Relaxed structures: Cmcm TiSi2(021) on Pnma YAlO3(100)

3 cells of TiSi2(021) on 2 of YAlO3(100), with [3-12] along [01-1]; the film is strained by −2.2% and −3.6% in the plane and +1.5% along its normal. The learned potential PET-MAD placed the film on the substrate, for up to three pairs of terminations. DFT then relaxed up to 6 Å on each side of the interface, with the rest of the substrate held and the rest of the film rigid, and the same atoms of each slab alone.

The interface (28 Al, 84 O, 48 Si, 24 Ti and 28 Y atoms), relaxed in r2SCAN+rVV10:
212
Lattice="5.168 7.3587 0 -5.168 7.3587 0 0 0 44.8" pbc="T T F"
O -1.65 3.56 6.781
O -1.649 7.481 6.783
O 3.519 7.481 6.783
O -1.65 10.919 6.781
Y -2.442 5.521 7.436
Y 2.726 5.521 7.436
O 0.43 1.84 7.503
O 0.43 9.199 7.503
O -0.215 5.519 7.708
O -0.215 12.878 7.708
Al -0.123 3.587 7.783
Al -0.122 7.452 7.784
Al 5.046 7.452 7.784
Al -0.123 10.945 7.783
Y -2.548 9.201 7.863
Y 2.62 9.201 7.863
O 1.501 3.975 8.741
O -3.666 7.061 8.742
O 1.502 7.061 8.742
O 1.501 11.334 8.741
O -1.039 3.371 9.338
O -1.037 7.665 9.34
O 4.131 7.665 9.34
O -1.039 10.73 9.338
Y 0.117 5.519 10.051
Y 0.117 12.878 10.051
O -3.016 9.198 10.23
O 2.152 9.198 10.23
Al -2.587 7.375 10.34
Al 2.58 7.375 10.34
Al -2.587 11.021 10.341
Al 2.581 11.021 10.341
O -2.162 5.519 10.424
O 3.006 5.519 10.424
Y -0.051 1.84 10.668
Y -0.051 9.199 10.668
O 1.077 4.005 11.463
O -4.09 7.032 11.464
O 1.078 7.032 11.464
O 1.078 11.364 11.463
O -1.518 3.357 11.923
O -1.518 7.681 11.923
O 3.65 7.681 11.923
O -1.518 10.716 11.923
Y -2.645 5.519 12.744
Y 2.523 5.519 12.744
O 0.429 1.84 12.909
O 0.429 9.198 12.909
Al 0 0 13.021
Al 0 3.679 13.021
Al 0 7.359 13.021
Al 0 11.038 13.021
O -0.429 5.519 13.132
O -0.429 12.878 13.132
Y -2.523 9.198 13.297
Y 2.645 9.198 13.297
O 1.518 4.001 14.118
O -3.65 7.037 14.118
O 1.518 7.037 14.118
O 1.518 11.36 14.118
O -1.066 3.357 14.577
O -1.066 7.681 14.577
O 4.102 7.681 14.577
O -1.066 10.716 14.577
Y 0.061 5.519 15.398
Y 0.061 12.878 15.398
O -3.013 9.198 15.563
O 2.155 9.198 15.563
Al -2.584 3.679 15.675
Al 2.584 3.679 15.675
Al -2.584 7.359 15.675
Al 2.584 7.359 15.675
O -2.155 5.519 15.786
O 3.013 5.519 15.786
Y -0.061 1.84 15.951
Y -0.061 9.198 15.951
O 1.066 4.001 16.773
O -4.102 7.037 16.773
O 1.066 7.037 16.773
O 1.066 11.36 16.773
O -1.518 3.357 17.231
O -1.518 7.681 17.231
O 3.65 7.681 17.231
O -1.518 10.716 17.231
Y -2.645 5.519 18.052
Y 2.523 5.519 18.052
O 0.429 1.84 18.218
O 0.429 9.198 18.218
Al 0 0 18.329
Al 0 3.679 18.329
Al 0 7.359 18.329
Al 0 11.038 18.329
O -0.429 5.519 18.44
O -0.429 12.878 18.44
Y -2.523 9.198 18.605
Y 2.645 9.198 18.605
O 1.526 3.988 19.416
O -3.634 7.026 19.404
O 1.528 7.049 19.413
O 1.526 11.378 19.422
O -1.062 3.38 19.923
O -1.058 7.657 19.912
O 4.104 7.691 19.895
O -1.049 10.712 19.912
Y 0.062 5.523 20.717
Y 0.054 12.87 20.676
O -2.987 9.181 20.849
O 2.157 9.228 20.864
Al -2.592 3.697 21.002
Al -2.587 7.343 20.995
Al 2.579 7.396 20.983
Al -2.578 11.005 20.979
O 2.992 5.518 21.074
O -2.15 5.516 21.167
Y -0.044 1.863 21.268
Y -0.076 9.162 21.303
O 1.071 3.929 22.035
O -4.149 7.083 21.958
O 1.046 7.104 22.026
O 1.063 11.339 22.044
O -1.555 7.647 22.639
O 3.611 7.757 22.582
O -1.554 10.662 22.628
O -1.55 3.398 22.703
Y 2.485 5.491 23.286
Al -0.007 14.621 23.415
Y -2.439 5.521 23.513
Al 0.015 11.146 23.486
O 0.355 1.83 23.563
Al 0.108 3.696 23.636
O -0.23 5.494 23.581
O 0.349 9.223 23.597
O -0.535 12.883 23.565
Al 0.064 7.317 23.655
Y -2.597 9.103 24.133
Y 2.552 9.306 24.066
O -3.786 7.047 24.537
O 1.759 7.175 24.527
O 1.69 3.877 24.675
O 1.351 11.327 24.737
Si -1.081 7.308 26.129
Si -4.223 7.282 26.192
Si 2.309 7.255 26.176
Si 2.341 3.929 26.344
Si 0.842 11.45 26.433
Si -1.036 4.019 26.459
Ti -0.982 1.451 27.209
Ti 0.694 8.909 27.319
Ti -2.707 8.91 27.398
Ti -1.005 13.164 27.433
Ti -2.686 5.784 27.642
Ti 0.704 5.797 27.583
Si 0.705 3.276 28.018
Si 2.464 10.621 28.029
Si -0.997 10.692 28.026
Si -4.449 7.562 28.578
Si -0.99 7.574 28.552
Si 2.454 7.594 28.566
Si 2.471 5.379 29.342
Si -0.982 5.399 29.392
Si 0.699 12.724 29.355
Si -0.991 2.399 29.712
Si -2.708 9.823 29.736
Si 0.705 9.815 29.714
Ti -2.718 7.281 30.424
Ti 0.738 7.281 30.411
Ti 4.17 7.256 30.428
Ti -2.709 4.132 30.702
Ti 0.724 4.137 30.706
Ti -0.996 11.503 30.752
Si 0.732 1.637 31.339
Si -0.992 9.005 31.347
Si 2.451 8.997 31.337
Si -0.994 5.967 31.727
Si 2.452 5.967 31.727
Si 0.729 13.326 31.727
Si -0.993 3.799 32.587
Si 2.452 3.799 32.587
Si 0.73 11.158 32.587
Si -2.716 8.153 32.946
Si 0.729 8.153 32.946
Si 4.175 8.153 32.946
Ti -2.717 5.663 33.579
Ti 0.729 5.663 33.579
Ti -0.994 13.022 33.579
Ti 0.728 2.494 33.854
Ti -0.994 9.853 33.854
Ti 2.451 9.853 33.854
Si -4.437 7.373 34.54
Si -0.991 7.373 34.54
Si 2.454 7.373 34.54
Si -0.996 4.423 34.922
Si 2.449 4.423 34.922
Si 0.727 11.781 34.922
Si -0.995 2.229 35.737
Si -2.717 9.588 35.737
Si 0.728 9.588 35.737
Si -2.715 6.514 36.169
Si 0.731 6.514 36.169
Si 4.176 6.514 36.169
Ti -2.717 4.006 36.74
Ti 0.728 4.006 36.74
Ti -0.995 11.365 36.74
Ti -4.44 8.262 37.027
Ti -0.994 8.262 37.027
Ti 2.451 8.261 37.027
Si -0.993 5.787 37.723
Si 2.452 5.787 37.723
Si 0.729 13.145 37.723
Si -0.996 2.506 38.067
Si -2.718 9.864 38.067
Si 0.727 9.864 38.067

The strained slab of Cmcm TiSi2(021) alone (48 Si and 24 Ti atoms), relaxed in r2SCAN+rVV10:
72
Lattice="5.168 7.3587 0 -5.168 7.3587 0 0 0 25.6" pbc="T T F"
Si -4.417 7.29 6.883
Si -0.971 7.29 6.883
Si 2.474 7.29 6.883
Si -0.971 4.056 7.137
Si 2.474 4.056 7.137
Si 0.751 11.414 7.137
Ti -0.971 1.571 7.884
Ti -2.694 8.93 7.884
Ti 0.751 8.93 7.884
Ti -2.694 5.846 8.22
Ti 0.751 5.846 8.22
Ti -0.971 13.205 8.22
Si 0.751 3.332 8.719
Si -0.971 10.691 8.719
Si 2.474 10.691 8.719
Si -4.417 7.602 9.204
Si -0.971 7.602 9.204
Si 2.474 7.602 9.204
Si -0.971 5.401 10.015
Si 2.474 5.401 10.015
Si 0.751 12.759 10.015
Si -0.971 2.451 10.368
Si -2.694 9.81 10.369
Si 0.751 9.81 10.369
Ti -2.694 7.306 11.072
Ti 0.751 7.306 11.072
Ti 4.197 7.306 11.072
Ti -2.694 4.157 11.37
Ti 0.751 4.157 11.37
Ti -0.971 11.516 11.37
Si 0.751 1.665 11.991
Si -0.971 9.024 11.991
Si 2.474 9.024 11.991
Si -0.972 5.998 12.373
Si 2.474 5.998 12.373
Si 0.751 13.356 12.373
Si -0.971 3.829 13.232
Si 2.474 3.829 13.232
Si 0.752 11.188 13.232
Si -2.694 8.184 13.591
Si 0.751 8.184 13.591
Si 4.197 8.184 13.591
Ti -2.695 5.694 14.224
Ti 0.751 5.694 14.224
Ti -0.972 13.053 14.224
Ti 0.75 2.525 14.499
Ti -0.972 9.883 14.499
Ti 2.473 9.883 14.499
Si -4.415 7.403 15.186
Si -0.969 7.403 15.186
Si 2.476 7.403 15.186
Si -0.974 4.453 15.567
Si 2.471 4.453 15.567
Si 0.749 11.812 15.567
Si -0.973 2.26 16.382
Si -2.695 9.618 16.382
Si 0.75 9.618 16.382
Si -2.693 6.544 16.814
Si 0.753 6.544 16.814
Si 4.198 6.544 16.814
Ti -2.696 4.037 17.385
Ti 0.75 4.037 17.385
Ti -0.973 11.395 17.385
Ti -4.418 8.292 17.672
Ti -0.972 8.292 17.672
Ti 2.473 8.292 17.672
Si -0.971 5.817 18.368
Si 2.474 5.817 18.368
Si 0.751 13.176 18.368
Si -0.974 2.536 18.712
Si -2.696 9.895 18.712
Si 0.749 9.895 18.712
